Relaxed structures from a DFT study of the aqueous cleavage of the Si-N bond of Si(OH)3-NHSi(OH)3 (a cluster model of silicon nitride) by HF with H3O⁺; 3 further explicit waters, its parts already together

They can include metastable forms and fragments. Learned potentials proposed many of the starting structures.

The reactants' complex (1 F, 17 H, 1 N, 10 O and 2 Si atoms, charge +1, singlet), relaxed in B3LYP-D4 in a continuum of water:
31
pbc="F F F"
O -2.327 0.823 -1.121
Si -1.427 1.144 0.172
O -2.222 2.067 1.236
O 0.048 1.661 -0.26
N -1.181 -0.374 1.154
Si -0.188 -1.799 0.566
O -0.314 -2.923 1.724
O -0.791 -2.309 -0.831
O 1.342 -1.281 0.548
F 2.661 -0.959 -1.736
O 1.232 0.809 -2.569
O -1.052 -0.691 -2.932
O 0.032 0.558 3.476
O 1.922 1.298 1.567
H -1.951 0.307 -1.884
H -2.561 2.943 0.995
H 0.793 1.67 0.411
H -2.116 -0.726 1.413
H -1.155 -3.372 1.899
H -0.855 -1.762 -1.662
H 1.856 -1.238 -0.295
H 2.104 -0.199 -2.12
H 1.656 1.499 -3.104
H -0.76 -0.073 2.085
H 0.834 1.252 -1.777
H -0.222 -0.192 -3.101
H -1.395 -0.986 -3.789
H 0.356 -0.15 4.054
H 0.833 0.915 3.034
H 2.058 0.365 1.301
H 2.793 1.723 1.546

The products' complex (1 F, 17 H, 1 N, 10 O and 2 Si atoms, charge +1, singlet), relaxed in B3LYP-D4 in a continuum of water:
31
pbc="F F F"
O 3.649 0.181 -0.402
Si 2.104 0.434 -0.802
O 1.25 0.975 0.455
O 2.099 1.323 -2.14
N 1.376 -1.182 -1.25
Si -2.126 -0.109 -0.481
O -1.427 0.981 0.513
O -1.295 -0.112 -1.873
O -2.215 -1.594 0.143
F -3.647 0.332 -0.751
O 0.179 -2.427 1.002
O 0.774 -0.566 2.865
O -1.754 0.684 3.143
O -0.318 2.089 -3.065
H 3.885 -0.225 0.446
H 0.259 1.069 0.444
H 1.245 1.659 -2.522
H 0.495 -1.046 -1.778
H -1.617 0.933 1.493
H -1.048 0.731 -2.337
H -1.371 -1.998 0.491
H -2.506 0.122 3.396
H 0.406 -1.84 1.775
H 0.322 -3.34 1.293
H 2.001 -1.749 -1.838
H -0.093 -0.162 3.081
H 1.143 0.032 2.187
H 1.109 -1.759 -0.416
H -1.834 1.482 3.69
H -0.417 2.139 -4.03
H -0.628 2.946 -2.728

An intermediate (1 F, 17 H, 1 N, 10 O and 2 Si atoms, charge +1, singlet), relaxed in B3LYP-D4 in a continuum of water:
31
pbc="F F F"
O 0.142 -0.687 2.519
Si -0.815 0.492 1.95
O -2.322 -0.133 1.955
O -0.806 1.91 2.738
N -0.248 0.838 0.29
Si 1.616 1.499 0.026
O 1.2 2.746 1.051
O 1.236 1.565 -1.597
O 2.11 0.033 0.685
F 3.195 2.05 -0.198
O 1.292 -2.414 -0.356
O -0.857 -2.125 -1.714
O -2.87 -1.976 -0.114
O -0.545 0.046 -3.043
H 1.043 -0.691 2.134
H -3.089 0.46 1.997
H -0.108 2.518 2.407
H -0.863 1.535 -0.15
H 1.906 3.384 1.238
H 1.947 1.886 -2.172
H 3.069 -0.054 0.806
H -0.774 -1.247 -2.245
H -2.727 -1.387 0.658
H 0.009 -2.241 -1.168
H 2.012 -2.753 -0.911
H -1.644 -2.051 -1.062
H -0.356 -0.001 -0.291
H 0.083 0.631 -2.553
H -3.087 -2.845 0.26
H 1.613 -1.551 -0.006
H -1.361 0.561 -3.135
